Relaxed structures from a DFT study of a Si dangling bond (backed by two Ge and one Si) near the interface of HfO2/SiO2 on Si0.75Ge0.25(001) strained to Si

They can include metastable forms and reference structures, such as a clean host or a free molecule. Learned potentials proposed many of the starting structures, and made any amorphous part.

A reaction's end (FGe22H4Hf33O130Si100, net moment 1 μB), relaxed in r2SCAN:
290
Lattice="10.8885 0 0 0 10.8885 0 1.0626 -0.3853 38.1647" pbc="T T T"
O 2.814 2.767 0.093
O 8.211 8.203 0.104
Si 4.033 3.849 0.226
Si 2.125 7.1 0.235
Si 9.449 9.259 0.18
Si 1.556 1.757 0.315
Si 4.123 9.446 0.306
Si 7.183 6.985 0.388
Si 7.484 1.792 0.511
H 10.661 6.679 0.521
Si 9.116 3.589 0.603
Si 0.156 7.959 1.365
Ge 2.768 0.041 1.539
Si 8.52 0.043 1.649
Si 5.644 2.749 1.625
Si 3.076 5.513 1.644
Ge 5.587 8.182 1.658
Ge 0.064 2.748 1.806
Ge 8.263 5.428 1.788
Si 4.246 1.359 2.948
Ge 1.544 4.232 3.005
Si 9.754 6.809 3.044
Si 1.482 9.478 2.964
Ge 7.02 9.615 2.991
Si 6.879 4.078 3.149
Si 4.325 6.808 3.129
Si 9.752 1.284 3.201
Si 5.588 0.038 4.378
Ge 2.91 2.744 4.37
Si 8.325 2.71 4.442
Si 2.889 8.197 4.379
Ge 8.375 8.184 4.415
Si 0.182 5.507 4.46
Si 5.629 5.466 4.535
Si 0.243 10.821 4.481
Si 1.565 1.366 5.81
Si 6.949 1.367 5.764
Si 4.235 4.105 5.806
Si 9.713 4.092 5.798
Si 1.547 6.856 5.774
Si 4.265 9.546 5.779
Si 9.727 9.534 5.817
Si 7.012 6.827 5.853
Si 2.947 0.045 7.174
Ge 8.331 0.015 7.161
Ge 5.592 2.718 7.161
Si 11.076 2.728 7.175
Ge 2.884 5.482 7.181
Si 8.391 5.471 7.19
Ge 11.053 8.148 7.195
Si 5.628 8.194 7.187
Si 9.714 1.376 8.548
Si 4.273 1.37 8.6
Si 1.521 4.103 8.564
Ge 6.98 4.119 8.557
Si 4.292 6.819 8.566
Si 9.705 6.798 8.618
Si 6.987 9.535 8.578
Ge 1.554 9.571 8.558
Si 5.67 0.028 9.948
Si 11.016 0.003 9.926
Si 2.928 2.792 9.914
Ge 8.338 2.704 9.97
Si 11.076 5.446 9.967
Si 5.612 5.468 9.96
Ge 2.941 8.177 9.975
Si 8.341 8.184 9.959
Si 1.533 1.396 11.147
Si 9.683 4.115 11.305
Si 1.541 6.806 11.343
Si 6.966 6.829 11.304
Si 4.354 9.562 11.305
Si 6.981 1.342 11.412
Si 4.29 4.112 11.372
Si 9.676 9.543 11.368
Ge 2.938 0.106 12.523
Ge 11.038 2.658 12.562
Si 2.957 5.532 12.717
Ge 8.314 5.475 12.711
Si 11.076 8.18 12.698
Si 8.317 -0.025 12.813
Si 5.641 2.73 12.778
Ge 5.663 8.19 12.764
Ge 1.545 4.07 13.901
Si 1.627 9.594 13.891
Si 4.269 1.327 14.091
Si 9.751 1.315 14.081
Si 9.726 6.847 14.095
Si 6.966 4.099 14.177
Si 4.218 6.907 14.199
Ge 7.016 9.521 14.366
Si 2.623 2.499 15.245
Si 10.902 5.21 15.249
Si 0.528 0.173 15.317
Si 8.695 2.965 15.335
Si 3.24 8.764 15.367
Si 5.035 10.414 15.417
Si 5.82 5.755 15.462
Si 8.234 7.83 15.64
O 1.55 1.374 15.759
O 9.8 4.098 15.814
O 7.044 6.747 15.902
H 0.786 5.819 16.352
O 3.059 3.301 16.587
O 8.161 2.186 16.671
O 11.17 10.239 16.721
H 5.271 -0.042 16.825
O 2.454 8.638 16.835
O 5.093 5.407 16.88
O 8.884 8.069 17.134
Si 1.258 9.354 17.693
O 6.465 3.553 18.049
Si 2.585 3.372 18.132
Si 7.846 2.712 18.169
O 1.059 3.964 18.237
O 10.019 5.898 18.164
Si 5.301 4.65 18.284
Si 9.772 7.487 18.371
O 11.204 8.239 18.392
O 2.679 1.891 18.746
O 9.217 3.456 18.661
O 3.817 4.212 18.806
Si 10.494 4.479 18.813
O 1.949 10.255 18.845
O 7.43 1.498 19.126
O 5.939 5.578 19.45
Si 2.059 0.748 19.688
O 8.987 7.726 19.797
O 0.559 1.274 20.05
O 6.66 10.063 20.138
Si 7.523 0.539 20.41
O 10.724 4.728 20.383
O 9.121 0.253 20.588
O 2.922 0.559 21.036
Si 6.384 5.184 20.961
Si 10.38 1.026 21.212
O 7.828 4.525 21.227
Si 9.19 7.984 21.389
Hf 5.995 8.793 21.471
O 5.282 4.149 21.588
O 6.383 6.655 21.667
O 10.364 8.945 21.738
O 7.071 1.203 21.804
O 3.247 5.747 21.815
Hf 9.71 4.455 21.988
O 4.143 8.22 22.033
O 10.022 2.41 22.057
O 9.318 6.573 22.241
O 7.853 8.568 22.218
O 2.851 3.129 22.319
Si 3.885 4.355 22.343
O 1.544 7.686 22.303
O 11.031 0.27 22.492
Si 3.008 7.175 22.521
O 5.382 10.272 22.731
Hf 3.148 1.022 22.945
O 11.289 4.804 23.299
Hf 0.688 9.224 23.278
O 2.579 9.943 23.445
Hf 7.578 6.629 23.492
Hf 6.575 0.839 23.692
O 4.902 1.951 23.739
O 1.586 1.801 23.884
O 3.836 4.591 24
O 6.466 4.998 23.967
Hf 10.43 1.527 24.114
O 8.856 4.854 24.105
O 8.404 1.971 24.16
O 3.342 7.197 24.197
O 5.875 7.607 24.193
Hf 1.842 3.816 24.324
Hf 4.433 9.183 24.28
O 11.46 7.817 24.812
Hf 10.428 6.022 24.885
O 8.731 7.446 24.939
O 10.631 10.588 24.887
O 6.217 10.136 25.043
Hf 5.036 5.911 25.133
O 3.714 0.326 25.206
Hf 7.5 3.596 25.163
O 10.997 3.063 25.409
O 1.378 5.468 25.618
O 6.579 1.659 25.701
Hf 4.54 2.188 25.875
O 2.715 2.998 26.048
O 5.585 4 26.078
Hf 2.153 7.305 26.16
O 3.713 8.761 26.182
O 6.702 6.255 26.467
O 3.758 6.012 26.657
O 8.598 9.76 26.674
O 9.787 5.982 26.758
Hf 6.813 -0.257 26.909
Hf 8.296 7.576 26.932
Hf 10.517 10.407 26.941
O 1.452 0.763 26.993
O 1.277 9.106 27.017
O 7.996 3.743 27.055
Hf 3.015 10.462 27.053
O 9.922 1.441 27.182
Hf 0.937 2.702 27.306
O 4.69 0.873 27.502
O 6.493 8.796 27.697
Hf 6.51 4.9 28.038
O 1.945 6.892 28.222
O 9.971 7.934 28.167
O 7.268 1.12 28.341
O 10.391 3.899 28.347
Hf 8.877 2.483 28.529
O 2.241 3.778 28.466
O 4.906 3.648 28.595
Hf 3.377 5.459 28.64
O 8.018 6.164 28.695
Hf 9.951 5.84 28.898
O 5.227 6.368 28.992
O 2.76 9.714 29.014
O 10.617 10.323 29.024
Hf 0.829 8.499 29.126
Hf 5.603 1.871 29.352
O 0.928 1.849 29.493
Hf 5.776 8.307 29.529
O 7.298 3.455 29.553
O 5.417 10.462 29.8
O 3.736 1.489 30.045
Hf 2.361 2.95 30.343
O 11.066 6.921 30.259
O 9.279 1.867 30.423
O 2.92 5.09 30.528
O 7.393 8.204 30.511
Hf 10.901 0.475 30.737
Hf 3.615 10.346 30.658
O 9.53 4.659 30.862
O 4.396 8.442 31.008
O 0.907 9.344 31.036
O 5.847 2.5 31.387
Hf 7.93 3.223 31.549
O 1.948 0.84 31.754
O 1.049 3.675 31.776
Si 10.567 4.485 32.08
Si 7.71 8.387 32.084
O 3.49 3.355 32.227
O 7.081 4.91 32.231
Hf 11.159 7.845 32.285
O 9.877 0.079 32.425
O 2.385 7.189 32.389
O 9.165 7.815 32.356
O 7.461 9.929 32.476
Hf 2.501 5.162 32.599
Si 4.829 2.586 32.664
O 7.791 1.681 32.778
O 11.226 5.787 32.761
O 3.227 9.817 32.82
O 6.486 7.571 32.881
O 4.271 1.097 33.031
Si 8.406 0.228 33.075
Si 2.76 0.449 33.133
O 4.718 5.918 33.074
Hf 4.057 7.927 33.075
O 9.738 3.549 33.158
Si 6.366 5.921 33.233
O 5.437 3.307 33.997
O 11.195 8.7 34.075
O 1.957 0.72 34.471
O 2.439 5.186 34.561
O 8.274 0.055 34.702
O 7.156 5.848 34.658
Si 9.988 3.421 34.829
O 3.414 7.614 34.932
O 11.524 2.849 35.076
O 9.628 4.918 35.302
O 8.804 2.502 35.405
O 9.255 7.458 35.392
Si 1.948 1.945 35.548
O 3.487 2.517 35.471
Si 5.112 2.779 35.523
Si 10.757 8.12 35.507
Si 8.487 6.043 35.585
Si 2.452 6.448 35.567
Si 7.819 1.237 35.705
O 6.205 1.559 35.66
O 11.835 6.97 35.876
O 5.432 3.765 36.788
O 10.8 9.199 36.754
O 1.813 1.3 37.032
O 2.928 5.894 37.023
O 7.907 5.926 37.103
O 8.143 0.781 37.213
F 10.738 3.689 37.333
H 5.886 9.695 37.324
O 4.152 7.927 37.892

A reaction's end (FGe22H4Hf33O130Si100, net moment 1 μB), relaxed in HSE06:
290
Lattice="10.8885 0 0 0 10.8885 0 1.0626 -0.3853 38.1647" pbc="T T T"
O 2.832 2.746 0.101
Si 4.038 3.835 0.248
O 8.267 8.16 0.156
Si 9.472 9.244 0.237
Si 2.027 7.079 0.304
Si 4.081 9.414 0.33
Si 1.597 1.717 0.35
Si 7.187 6.982 0.428
Si 7.448 1.74 0.53
Si 9.041 3.499 0.503
Si 0.244 8.109 1.517
Ge 2.813 0.049 1.594
Si 5.644 2.744 1.642
Si 3.062 5.496 1.642
Si 8.502 0.017 1.661
Ge 10.921 2.755 1.728
Ge 8.268 5.355 1.74
Ge 5.573 8.17 1.667
Si 4.27 1.365 2.98
Ge 1.526 4.203 2.982
Si 9.79 6.758 2.961
Si 1.491 9.506 2.994
Ge 7.009 9.594 3.001
Si 4.312 6.79 3.131
Si 9.748 1.294 3.169
Si 6.883 4.071 3.151
Si 5.599 0.028 4.394
Ge 2.895 2.733 4.366
Si 8.327 2.703 4.426
Si 0.18 5.489 4.439
Ge 8.392 8.131 4.359
Si 2.889 8.188 4.383
Si 5.623 5.457 4.532
Si 0.232 10.838 4.476
Si 1.562 1.357 5.812
Si 6.962 1.359 5.759
Si 4.227 4.096 5.795
Si 9.714 4.08 5.783
Si 1.544 6.838 5.759
Si 7.022 6.812 5.833
Si 4.267 9.534 5.778
Si 9.721 9.507 5.778
Ge 8.337 -0.01 7.139
Ge 5.59 2.707 7.144
Si 2.947 0.034 7.167
Si 11.075 2.721 7.164
Ge 2.881 5.473 7.17
Si 8.393 5.458 7.174
Ge 11.05 8.137 7.172
Si 5.64 8.181 7.17
Si 9.717 1.358 8.528
Ge 6.978 4.108 8.541
Si 4.298 6.809 8.547
Ge 1.552 9.557 8.542
Si 4.274 1.36 8.588
Si 1.519 4.093 8.552
Si 9.704 6.787 8.6
Si 6.989 9.524 8.563
Si 5.672 0.018 9.932
Si 11.018 -0.008 9.908
Ge 8.338 2.688 9.948
Si 2.929 2.784 9.898
Si 11.077 5.438 9.95
Si 5.612 5.459 9.941
Si 8.342 8.174 9.94
Ge 2.946 8.167 9.955
Si 1.534 1.386 11.125
Si 9.683 4.104 11.28
Si 1.544 6.797 11.324
Si 6.965 6.821 11.279
Si 9.678 9.534 11.347
Si 4.357 9.553 11.287
Si 6.981 1.331 11.396
Si 4.29 4.104 11.352
Ge 2.941 0.1 12.501
Ge 11.038 2.647 12.538
Si 2.964 5.529 12.697
Ge 8.314 5.469 12.683
Ge 5.667 8.181 12.744
Si 11.078 8.172 12.674
Si 8.32 -0.035 12.792
Si 5.64 2.722 12.755
Ge 1.548 4.065 13.872
Si 1.629 9.585 13.867
Si 4.27 1.322 14.069
Si 9.75 1.307 14.059
Si 6.965 4.095 14.147
Si 9.723 6.842 14.067
Si 4.223 6.901 14.183
Ge 7.02 9.511 14.343
Si 2.624 2.494 15.221
Si 10.895 5.201 15.213
Si 0.533 0.169 15.287
Si 8.689 2.96 15.304
Si 3.245 8.762 15.339
Si 5.831 5.749 15.441
Si 5.038 10.406 15.385
Si 8.239 7.823 15.622
O 1.551 1.37 15.723
O 9.791 4.094 15.773
O 7.052 6.74 15.879
H 0.764 5.804 16.328
O 8.153 2.197 16.647
O 3.047 3.291 16.57
O 11.183 10.243 16.697
H 5.274 -0.056 16.794
O 2.468 8.649 16.814
O 5.12 5.389 16.864
O 8.889 8.061 17.118
Si 1.271 9.362 17.666
Si 7.856 2.711 18.148
Si 2.582 3.376 18.111
O 6.465 3.534 18.067
O 1.063 3.978 18.231
O 10.037 5.91 18.167
Si 5.308 4.64 18.271
Si 9.786 7.498 18.354
O 11.214 8.252 18.366
O 9.219 3.47 18.631
O 2.663 1.902 18.74
O 3.819 4.21 18.779
Si 10.497 4.485 18.8
O 1.955 10.262 18.825
O 7.472 1.489 19.108
O 5.935 5.565 19.446
Si 2.052 0.751 19.671
O 9.017 7.745 19.79
O 11.438 1.256 20.043
O 6.66 10.072 20.129
Si 7.526 0.544 20.401
O 10.71 4.711 20.374
O 9.116 0.248 20.614
O 2.914 0.575 21.02
Si 6.373 5.184 20.959
Si 10.382 1.023 21.214
O 7.814 4.532 21.245
Si 9.193 7.982 21.384
Hf 5.993 8.792 21.449
O 5.269 4.161 21.595
O 6.367 6.655 21.662
O 7.057 1.212 21.786
O 3.241 5.762 21.831
O 10.351 8.941 21.78
Hf 9.704 4.457 21.983
O 4.15 8.229 22.047
O 10.026 2.407 22.058
O 9.312 6.569 22.23
O 7.844 8.551 22.198
O 2.844 3.151 22.33
O 1.554 7.708 22.312
Si 3.879 4.372 22.354
O 11.041 0.276 22.494
Si 3.013 7.191 22.533
O 5.414 10.254 22.731
Hf 3.127 1.037 22.927
O 11.27 4.803 23.308
Hf 0.696 9.237 23.29
O 2.592 9.961 23.442
Hf 7.571 6.63 23.483
Hf 6.573 0.848 23.675
O 4.883 1.934 23.727
O 1.58 1.821 23.879
O 3.835 4.601 24.008
O 6.464 5.006 23.987
Hf 10.432 1.544 24.108
O 8.848 4.863 24.107
O 8.401 1.982 24.16
O 3.344 7.211 24.205
O 5.876 7.604 24.209
Hf 1.838 3.83 24.333
Hf 4.442 9.193 24.282
O 11.457 7.829 24.821
Hf 10.421 6.032 24.885
O 8.723 7.437 24.94
O 10.638 10.613 24.893
O 6.218 10.155 25.047
Hf 5.037 5.916 25.15
O 3.709 0.33 25.226
Hf 7.495 3.606 25.175
O 11 3.064 25.418
O 1.371 5.484 25.612
O 6.569 1.677 25.68
Hf 4.532 2.187 25.86
O 2.709 3.006 26.049
O 5.58 4.006 26.094
Hf 2.152 7.316 26.168
O 3.705 8.773 26.183
O 6.697 6.267 26.491
O 3.75 6.026 26.667
O 8.61 9.764 26.678
O 9.786 5.996 26.764
Hf 6.828 -0.243 26.904
Hf 8.301 7.577 26.937
Hf 10.528 10.428 26.946
O 1.457 0.772 27.017
O 1.279 9.119 27.032
O 7.983 3.75 27.07
Hf 3.02 10.47 27.066
O 9.929 1.455 27.201
Hf 0.935 2.709 27.316
O 4.69 0.9 27.503
O 6.504 8.825 27.713
Hf 6.512 4.916 28.058
O 1.937 6.897 28.225
O 9.975 7.928 28.181
O 7.26 1.14 28.334
O 10.383 3.913 28.365
Hf 8.873 2.494 28.539
O 2.24 3.781 28.476
O 4.909 3.685 28.634
Hf 3.38 5.465 28.647
O 8.028 6.167 28.709
Hf 9.959 5.856 28.903
O 5.217 6.401 29.003
O 2.77 9.716 29.031
O 10.622 10.323 29.026
Hf 0.832 8.508 29.134
Hf 5.598 1.88 29.36
O 0.915 1.867 29.517
Hf 5.777 8.337 29.54
O 7.3 3.461 29.57
O 5.407 10.49 29.803
O 3.729 1.51 30.048
O 11.064 6.932 30.274
O 9.262 1.856 30.425
Hf 2.352 2.966 30.359
O 2.888 5.104 30.528
O 7.389 8.217 30.525
Hf 10.889 0.48 30.74
Hf 3.609 10.376 30.673
O 9.551 4.623 30.95
O 4.42 8.489 31.043
O 0.901 9.351 31.042
O 5.861 2.479 31.406
Hf 7.932 3.231 31.559
O 1.946 0.846 31.748
O 1.077 3.676 31.838
Si 7.725 8.412 32.09
O 3.527 3.39 32.206
Si 10.594 4.472 32.164
O 7.077 4.913 32.244
Hf 11.171 7.85 32.293
O 9.888 0.089 32.442
O 2.412 7.21 32.402
O 9.183 7.854 32.36
O 7.473 9.955 32.469
Hf 2.531 5.184 32.603
Si 4.835 2.593 32.674
O 7.831 1.705 32.8
O 11.257 5.801 32.786
O 3.211 9.842 32.843
O 6.52 7.589 32.902
O 4.244 1.118 33.035
Si 8.419 0.242 33.09
Si 2.737 0.475 33.142
O 4.745 5.959 33.091
Hf 4.077 7.96 33.082
Si 6.391 5.94 33.246
O 9.809 3.566 33.286
O 5.423 3.299 34.019
O 11.224 8.676 34.106
O 1.899 0.796 34.446
O 2.498 5.21 34.567
O 8.261 0.041 34.708
O 7.197 5.843 34.658
Si 9.985 3.399 34.948
O 3.442 7.656 34.952
O 11.506 2.87 35.333
O 8.793 2.455 35.446
O 9.297 7.415 35.417
O 3.482 2.51 35.5
Si 5.107 2.763 35.545
O 9.61 4.869 35.487
Si 10.774 8.111 35.531
Si 1.956 1.923 35.623
Si 8.478 6.035 35.647
Si 2.533 6.463 35.572
Si 7.795 1.2 35.733
O 6.188 1.534 35.654
O 11.862 6.927 35.877
O 5.444 3.741 36.805
O 10.843 9.146 36.798
O 2.944 5.915 37.037
H 11.436 5.997 37.001
O 1.898 1.171 37.05
O 7.833 6.002 37.128
O 8.077 0.724 37.237
H 5.805 9.614 37.299
F 11.213 5.51 37.799
O 4.025 7.948 38.005

A reaction's end (FGe22H4Hf33O130Si100, net moment 1 μB), relaxed in HSE06:
290
Lattice="10.8885 0 0 0 10.8885 0 1.0626 -0.3853 38.1647" pbc="T T T"
O 2.814 2.758 0.117
O 8.217 8.194 0.128
Si 4.029 3.839 0.239
Si 2.126 7.102 0.242
Si 9.451 9.25 0.195
Si 1.56 1.745 0.327
Si 4.12 9.442 0.314
Si 7.183 6.981 0.398
Si 7.477 1.787 0.53
Si 9.107 3.576 0.629
H 10.706 6.663 0.558
Si 0.159 7.965 1.391
Ge 2.772 0.036 1.554
Si 5.64 2.745 1.64
Si 3.072 5.509 1.648
Si 8.517 0.034 1.656
Ge 5.583 8.175 1.665
Ge 0.063 2.735 1.817
Ge 8.261 5.425 1.804
Si 4.246 1.355 2.959
Ge 1.54 4.229 3.009
Si 1.482 9.47 2.972
Ge 7.015 9.611 2.997
Si 4.323 6.798 3.135
Si 9.754 6.807 3.054
Si 9.748 1.272 3.209
Si 6.875 4.072 3.159
Si 5.585 0.033 4.383
Ge 2.907 2.741 4.372
Si 8.324 2.704 4.444
Si 2.889 8.189 4.382
Ge 8.369 8.18 4.42
Si 0.177 5.501 4.465
Si 5.626 5.46 4.542
Si 0.241 10.813 4.487
Si 1.562 1.361 5.811
Si 6.946 1.362 5.763
Si 4.232 4.1 5.809
Si 9.71 4.086 5.798
Si 1.545 6.85 5.774
Si 4.262 9.54 5.78
Si 9.724 9.528 5.82
Si 7.009 6.822 5.857
Si 2.945 0.041 7.171
Ge 8.329 0.012 7.159
Ge 5.59 2.712 7.159
Si 11.073 2.723 7.172
Ge 2.88 5.478 7.18
Si 8.39 5.466 7.187
Ge 11.051 8.142 7.194
Si 5.625 8.19 7.186
Si 9.713 1.372 8.544
Si 4.27 1.364 8.597
Si 1.517 4.098 8.559
Ge 6.977 4.115 8.554
Si 4.29 6.816 8.562
Si 9.702 6.792 8.615
Si 6.984 9.531 8.573
Ge 1.552 9.568 8.554
Si 5.668 0.024 9.942
Si 11.013 -0.001 9.918
Si 2.926 2.789 9.906
Si 8.338 8.18 9.949
Ge 8.336 2.699 9.965
Si 11.075 5.441 9.96
Si 5.609 5.465 9.952
Ge 2.94 8.175 9.969
Si 1.53 1.393 11.133
Si 9.682 4.112 11.295
Si 1.539 6.803 11.335
Si 6.962 6.827 11.289
Si 4.355 9.559 11.297
Si 6.978 1.337 11.405
Si 4.287 4.109 11.361
Si 9.674 9.54 11.356
Ge 2.937 0.106 12.509
Ge 11.035 2.652 12.549
Si 2.96 5.534 12.704
Ge 8.311 5.476 12.694
Si 11.073 8.177 12.683
Si 8.316 -0.03 12.8
Si 5.636 2.727 12.764
Ge 5.665 8.187 12.754
Ge 1.546 4.07 13.881
Si 1.626 9.59 13.872
Si 4.266 1.326 14.077
Si 9.747 1.31 14.067
Si 9.72 6.847 14.077
Si 6.962 4.1 14.155
Si 4.22 6.906 14.189
Ge 7.017 9.516 14.352
Si 2.62 2.498 15.228
Si 10.892 5.205 15.222
Si 0.529 0.171 15.294
Si 8.686 2.963 15.312
Si 3.241 8.765 15.344
Si 5.826 5.753 15.448
Si 5.034 10.41 15.393
Si 8.235 7.827 15.63
O 1.546 1.373 15.726
O 9.788 4.097 15.775
O 7.047 6.745 15.883
H 0.764 5.81 16.335
O 3.044 3.295 16.575
O 8.149 2.196 16.65
O 11.18 10.243 16.701
H 5.27 -0.051 16.802
O 2.462 8.648 16.815
O 5.111 5.393 16.867
O 8.887 8.065 17.122
Si 1.267 9.362 17.671
Si 2.577 3.377 18.118
O 6.458 3.535 18.059
Si 7.848 2.712 18.152
O 1.057 3.977 18.229
O 10.032 5.91 18.163
Si 5.302 4.641 18.274
Si 9.782 7.497 18.358
O 11.211 8.25 18.367
O 9.213 3.471 18.629
O 2.661 1.901 18.741
O 3.813 4.212 18.782
Si 10.491 4.485 18.803
O 1.955 10.262 18.825
O 7.46 1.49 19.11
O 5.935 5.566 19.444
Si 2.052 0.75 19.675
O 9.009 7.743 19.788
O 11.437 1.254 20.042
O 6.656 10.069 20.125
Si 7.522 0.54 20.4
O 10.706 4.713 20.374
O 9.114 0.247 20.601
O 2.915 0.572 21.02
Si 6.372 5.184 20.958
Si 10.377 1.021 21.211
O 7.812 4.528 21.237
Si 9.189 7.981 21.384
Hf 5.989 8.791 21.451
O 5.266 4.16 21.588
O 6.369 6.655 21.658
O 7.059 1.205 21.787
O 3.237 5.758 21.824
O 10.351 8.938 21.77
Hf 9.699 4.454 21.984
O 4.146 8.225 22.033
O 10.022 2.404 22.052
O 9.307 6.567 22.226
O 7.843 8.553 22.197
O 2.845 3.145 22.325
Si 3.876 4.369 22.348
O 1.551 7.705 22.305
O 11.031 0.271 22.49
Si 3.009 7.188 22.526
O 5.404 10.256 22.729
Hf 3.13 1.032 22.93
O 11.268 4.799 23.302
Hf 0.692 9.233 23.286
O 2.588 9.956 23.438
Hf 7.569 6.63 23.482
Hf 6.572 0.844 23.677
O 4.885 1.934 23.727
O 1.577 1.815 23.872
O 3.831 4.6 24.002
O 6.462 5.004 23.976
Hf 10.429 1.538 24.106
O 8.846 4.86 24.1
O 8.398 1.98 24.155
O 3.342 7.21 24.197
O 5.872 7.604 24.2
Hf 1.836 3.825 24.328
Hf 4.437 9.191 24.28
O 11.456 7.824 24.814
Hf 10.419 6.029 24.881
O 8.723 7.437 24.933
O 10.634 10.607 24.888
O 6.215 10.15 25.044
Hf 5.035 5.912 25.142
O 3.708 0.327 25.218
Hf 7.492 3.603 25.168
O 10.999 3.06 25.411
O 1.37 5.48 25.607
O 6.569 1.671 25.68
Hf 4.532 2.183 25.861
O 2.708 3.001 26.042
O 5.578 4.002 26.083
Hf 2.15 7.311 26.162
O 3.703 8.769 26.179
O 6.697 6.258 26.476
O 3.749 6.021 26.66
O 8.604 9.763 26.672
O 9.781 5.99 26.756
Hf 6.821 -0.25 26.906
Hf 8.298 7.575 26.932
Hf 10.523 10.421 26.943
O 1.453 0.766 27.005
O 1.276 9.114 27.024
O 7.983 3.745 27.063
Hf 3.014 10.464 27.062
O 9.928 1.45 27.196
Hf 0.934 2.704 27.31
O 4.69 0.889 27.498
O 6.504 8.811 27.703
Hf 6.51 4.91 28.048
O 1.941 6.895 28.22
O 9.971 7.927 28.17
O 7.262 1.133 28.332
O 10.386 3.906 28.348
Hf 8.873 2.492 28.534
O 2.241 3.777 28.469
O 4.909 3.668 28.616
Hf 3.376 5.462 28.643
O 8.019 6.171 28.695
Hf 9.952 5.849 28.897
O 5.219 6.385 28.993
O 2.762 9.715 29.023
O 10.619 10.322 29.022
Hf 0.827 8.503 29.127
Hf 5.601 1.878 29.353
O 0.926 1.855 29.508
Hf 5.78 8.321 29.534
O 7.298 3.455 29.563
O 5.412 10.469 29.791
O 3.738 1.496 30.05
Hf 2.362 2.957 30.348
O 11.063 6.925 30.259
O 9.269 1.861 30.422
O 2.907 5.089 30.526
O 7.392 8.222 30.522
Hf 10.895 0.474 30.737
Hf 3.619 10.356 30.663
O 9.54 4.645 30.882
O 4.41 8.461 31.021
O 0.891 9.345 31.036
O 5.855 2.492 31.397
Hf 7.934 3.222 31.559
O 1.95 0.833 31.757
O 1.062 3.676 31.792
Si 10.579 4.479 32.095
Si 7.718 8.395 32.091
O 3.504 3.368 32.219
O 7.087 4.906 32.251
Hf 11.161 7.845 32.289
O 9.88 0.086 32.429
O 2.397 7.195 32.395
O 9.171 7.822 32.353
O 7.471 9.932 32.494
Hf 2.509 5.169 32.602
Si 4.83 2.587 32.667
O 7.805 1.684 32.788
O 11.239 5.788 32.757
O 3.234 9.823 32.823
O 6.501 7.574 32.887
O 4.262 1.104 33.03
Si 8.416 0.233 33.087
Si 2.758 0.45 33.137
O 4.734 5.933 33.084
Hf 4.066 7.933 33.082
O 9.762 3.55 33.182
Si 6.379 5.928 33.243
O 5.428 3.298 34.008
O 11.189 8.692 34.084
O 1.957 0.724 34.473
O 2.45 5.203 34.562
O 8.283 0.06 34.712
O 7.167 5.858 34.668
Si 10.002 3.418 34.851
O 3.427 7.623 34.938
O 11.534 2.845 35.106
O 9.626 4.91 35.322
O 8.819 2.494 35.415
O 9.268 7.449 35.41
O 3.492 2.501 35.487
Si 5.114 2.767 35.532
Si 10.764 8.118 35.519
Si 1.954 1.933 35.563
Si 8.493 6.042 35.6
Si 2.465 6.459 35.57
Si 7.828 1.239 35.715
O 6.216 1.558 35.662
O 11.851 6.98 35.883
O 5.429 3.745 36.803
O 10.802 9.188 36.772
O 1.83 1.277 37.041
O 2.931 5.906 37.028
O 7.907 5.93 37.114
O 8.139 0.792 37.227
H 5.884 9.69 37.333
F 10.717 3.671 37.358
O 4.142 7.933 37.904
